Relaxed structures: P-3m1 MgBr2(0001) on P-3c1 Mg4Nb2O9(0001)

7 cells of MgBr2(0001) on 4 of Mg4Nb2O9(0001), with [1-540] along [11-20]; the film is strained by +1.6% and +1.6% in the plane and −0.5% along its normal. The learned potential PET-MAD placed the film on the substrate, for up to three pairs of terminations. DFT then relaxed up to 6 Å on each side of the interface, with the rest of the substrate held and the rest of the film rigid, and the same atoms of each slab alone.

The interface (42 Br, 69 Mg, 24 Nb and 108 O atoms), relaxed in r2SCAN+rVV10:
243
Lattice="10.2757 0 0 -5.1378 8.899 0 0 0 51.2" pbc="T T F"
Mg -0.002 2.964 6.899
Mg 5.136 2.964 6.899
Mg -2.571 7.414 6.899
Mg 2.567 7.414 6.899
O 1.679 0.129 7.247
O 6.816 0.129 7.247
O 4.184 1.386 7.244
O 9.321 1.386 7.244
O 1.841 2.925 7.248
O 6.979 2.925 7.248
O -0.89 4.578 7.247
O 4.247 4.578 7.247
O 1.615 5.835 7.244
O 6.753 5.835 7.244
O -0.728 7.375 7.248
O 4.41 7.375 7.248
Nb 2.567 4.447 8.062
Nb 7.705 4.447 8.062
Nb -0.002 8.896 8.062
Nb 5.136 8.896 8.062
Mg 2.568 1.481 8.633
Mg 7.705 1.481 8.633
Mg -0.001 5.93 8.633
Mg 5.137 5.93 8.633
O 0.744 1.305 9.56
O 5.882 1.305 9.56
O -1.814 3.15 9.563
O 3.324 3.15 9.563
O 1.064 4.442 9.562
O 6.201 4.442 9.562
O -1.825 5.754 9.56
O 3.313 5.754 9.56
O -4.383 7.6 9.563
O 0.755 7.6 9.563
O -1.505 8.891 9.562
O 3.633 8.891 9.562
Mg -0.001 2.966 10.427
Mg 5.137 2.966 10.427
Mg -2.57 7.416 10.427
Mg 2.568 7.416 10.427
Nb 0 0 11.07
Nb 5.138 0 11.07
Nb -2.569 4.449 11.07
Nb 2.569 4.449 11.07
O -0.747 1.55 11.882
O 4.391 1.55 11.882
O 1.6 3.028 11.882
O 6.738 3.028 11.882
O -0.853 4.321 11.882
O 4.285 4.321 11.882
O -3.316 5.999 11.882
O 1.822 5.999 11.882
O -0.969 7.477 11.882
O 4.169 7.477 11.882
O -3.422 8.771 11.882
O 1.716 8.771 11.882
Mg 2.569 1.483 12.83
Mg 7.707 1.483 12.83
Mg 0 5.933 12.83
Mg 5.138 5.933 12.83
Mg 0 2.966 13.286
Mg 5.138 2.966 13.286
Mg -2.569 7.416 13.286
Mg 2.569 7.416 13.286
O 3.422 0.128 14.235
O 8.56 0.128 14.235
O 0.969 1.422 14.235
O 6.107 1.422 14.235
O 3.316 2.9 14.235
O 8.454 2.9 14.235
O 0.853 4.578 14.235
O 5.991 4.578 14.235
O -1.6 5.871 14.235
O 3.538 5.871 14.235
O 0.747 7.349 14.235
O 5.885 7.349 14.235
Nb 0 0 15.035
Nb 5.138 0 15.035
Nb -2.569 4.449 15.035
Nb 2.569 4.449 15.035
Mg 2.569 1.483 15.726
Mg 7.707 1.483 15.726
Mg 0 5.933 15.726
Mg 5.138 5.933 15.726
O 1.491 0 16.543
O 6.629 0 16.543
O -0.746 1.291 16.543
O 4.392 1.291 16.543
O 1.823 3.158 16.543
O 6.961 3.158 16.543
O -1.078 4.449 16.543
O 4.06 4.449 16.543
O -3.314 5.741 16.543
O 1.823 5.741 16.543
O -0.746 7.608 16.543
O 4.392 7.608 16.543
Mg 0 2.966 17.36
Mg 5.138 2.966 17.36
Mg -2.569 7.416 17.36
Mg 2.569 7.416 17.36
Nb 0 0 18.052
Nb 5.138 0 18.052
Nb -2.569 4.449 18.052
Nb 2.569 4.449 18.052
O 0.747 1.55 18.851
O 5.885 1.55 18.851
O -1.6 3.028 18.851
O 3.538 3.028 18.851
O 0.853 4.321 18.851
O 5.991 4.321 18.851
O -1.822 5.999 18.851
O 3.316 5.999 18.851
O -4.169 7.477 18.851
O 0.969 7.477 18.851
O -1.716 8.771 18.851
O 3.422 8.771 18.851
Mg 2.569 1.483 19.8
Mg 7.707 1.483 19.8
Mg 0 5.933 19.8
Mg 5.138 5.933 19.8
Mg 0 2.966 20.256
Mg 5.138 2.966 20.256
Mg -2.569 7.416 20.256
Mg 2.569 7.416 20.256
O 1.716 0.128 21.205
O 6.853 0.128 21.205
O 4.169 1.422 21.205
O 9.307 1.422 21.205
O 1.822 2.9 21.205
O 6.96 2.9 21.205
O -0.853 4.578 21.205
O 4.285 4.578 21.205
O 1.6 5.871 21.205
O 6.738 5.871 21.205
O -0.747 7.349 21.205
O 4.391 7.349 21.205
Nb 0.023 0.004 22.035
Nb 2.569 4.449 22.02
Nb 7.692 4.468 22.035
Nb -0.008 8.877 22.035
Mg 7.707 1.483 22.5
Mg 2.577 1.502 22.672
Mg 0.012 5.916 22.672
Mg 5.117 5.93 22.672
O 3.653 0.023 23.504
O 0.757 1.291 23.509
O 3.333 3.156 23.522
O 1.066 4.435 23.521
O 6.21 4.459 23.509
O -1.806 5.724 23.504
O 3.307 5.758 23.522
O 0.74 7.598 23.509
O 5.86 7.601 23.505
O 8.698 0.086 23.601
O 6.001 1.323 23.6
O 8.421 3.04 23.6
Mg 0.019 2.963 24.492
Mg 5.131 2.985 24.492
Mg -2.569 7.416 24.454
Mg 2.556 7.401 24.492
Nb 2.569 4.45 25.025
Mg 7.707 1.483 25.133
Nb -2.564 4.464 25.056
Nb -5.128 8.887 25.056
Nb -0.015 8.896 25.056
O -0.74 1.499 25.811
O 4.367 1.517 25.836
O 1.625 3.059 25.847
O 6.778 3.059 25.811
O 4.245 4.327 25.848
O -0.87 4.358 25.836
O -3.314 5.991 25.808
O 1.837 5.963 25.847
O -0.962 7.483 25.808
O 4.209 7.474 25.836
O -3.431 8.774 25.808
O 1.668 8.79 25.811
Mg 2.547 1.484 26.305
Mg 5.147 5.914 26.305
Mg 0.011 5.951 26.305
Br 1.873 0.68 28.979
Br 5.498 1.917 28.955
Br -1.108 3.18 28.956
Br 2.559 4.455 29.007
Br 6.173 5.749 28.981
Br -0.366 6.938 28.981
Br 3.289 8.269 28.955
Mg -0.427 1.085 30.413
Mg 6.971 3.554 30.414
Mg 1.135 8.726 30.413
Mg 3.35 2.368 30.49
Mg 0.357 4.815 30.491
Mg 3.971 6.183 30.491
Mg -2.577 7.423 30.485
Br 4.052 0.193 31.914
Br 1.099 2.725 31.945
Br 4.788 4.055 31.945
Br -1.879 5.296 31.914
Br 1.791 6.586 31.946
Br 5.505 7.879 31.913
Br 7.697 1.489 31.952
Br 1.826 0.645 35.168
Br 5.496 1.917 35.168
Br -1.11 3.188 35.168
Br 2.56 4.459 35.168
Br 6.23 5.73 35.168
Br -0.376 7.002 35.168
Br 3.294 8.273 35.168
Mg -0.375 1.069 36.646
Mg 3.294 2.341 36.646
Mg 6.964 3.612 36.646
Mg 0.359 4.883 36.646
Mg 4.028 6.155 36.646
Mg -2.577 7.426 36.646
Mg 1.092 8.697 36.646
Br 4.027 0.222 38.125
Br 7.697 1.493 38.125
Br 1.091 2.764 38.125
Br 4.761 4.035 38.125
Br -1.845 5.307 38.125
Br 1.825 6.578 38.125
Br 5.495 7.849 38.125
Br 1.834 0.645 41.333
Br 5.504 1.916 41.333
Br -1.102 3.188 41.333
Br 2.568 4.459 41.333
Br 6.238 5.73 41.333
Br -0.368 7.002 41.333
Br 3.302 8.273 41.333
Mg -0.371 1.068 42.81
Mg 3.299 2.339 42.81
Mg 6.968 3.61 42.81
Mg 0.363 4.882 42.81
Mg 4.033 6.153 42.81
Mg -2.573 7.424 42.81
Mg 1.097 8.695 42.81
Br 4.034 0.222 44.298
Br 7.704 1.493 44.298
Br 1.098 2.764 44.298
Br 4.768 4.036 44.298
Br -1.837 5.307 44.298
Br 1.832 6.578 44.298
Br 5.502 7.849 44.298

The strained slab of P-3m1 MgBr2(0001) alone (42 Br and 21 Mg atoms), relaxed in r2SCAN+rVV10:
63
Lattice="10.2757 0 0 -5.1378 8.899 0 0 0 28.8" pbc="T T F"
Br 1.826 0.638 6.741
Br 5.498 1.91 6.741
Br -1.109 3.181 6.741
Br 2.561 4.453 6.74
Br 6.232 5.723 6.74
Br -0.373 6.997 6.741
Br 3.295 8.267 6.741
Mg -0.376 1.065 8.224
Mg 3.294 2.337 8.223
Mg 6.964 3.608 8.224
Mg 0.359 4.88 8.223
Mg 4.029 6.15 8.223
Mg -2.577 7.422 8.223
Mg 1.093 8.694 8.223
Br 4.03 0.215 9.698
Br 7.7 1.487 9.699
Br 1.094 2.758 9.698
Br 4.764 4.028 9.699
Br -1.842 5.3 9.698
Br 1.829 6.572 9.698
Br 5.499 7.842 9.698
Br 1.827 0.641 12.93
Br 5.497 1.912 12.93
Br -1.109 3.183 12.93
Br 2.561 4.455 12.93
Br 6.231 5.726 12.93
Br -0.375 6.997 12.93
Br 3.295 8.268 12.93
Mg -0.375 1.065 14.408
Mg 3.295 2.336 14.408
Mg 6.965 3.608 14.408
Mg 0.359 4.879 14.408
Mg 4.029 6.15 14.408
Mg -2.577 7.421 14.408
Mg 1.093 8.693 14.408
Br 4.028 0.217 15.887
Br 7.698 1.488 15.887
Br 1.092 2.76 15.887
Br 4.762 4.031 15.887
Br -1.844 5.302 15.887
Br 1.826 6.574 15.887
Br 5.496 7.845 15.887
Br 1.834 0.64 19.095
Br 5.504 1.912 19.095
Br -1.102 3.183 19.095
Br 2.568 4.454 19.095
Br 6.238 5.726 19.095
Br -0.368 6.997 19.095
Br 3.302 8.268 19.095
Mg -0.371 1.063 20.572
Mg 3.299 2.335 20.572
Mg 6.969 3.606 20.572
Mg 0.363 4.877 20.572
Mg 4.033 6.148 20.572
Mg -2.573 7.42 20.572
Mg 1.097 8.691 20.572
Br 4.035 0.217 22.06
Br 7.705 1.488 22.06
Br 1.099 2.76 22.06
Br 4.769 4.031 22.06
Br -1.837 5.302 22.06
Br 1.833 6.574 22.06
Br 5.503 7.845 22.06
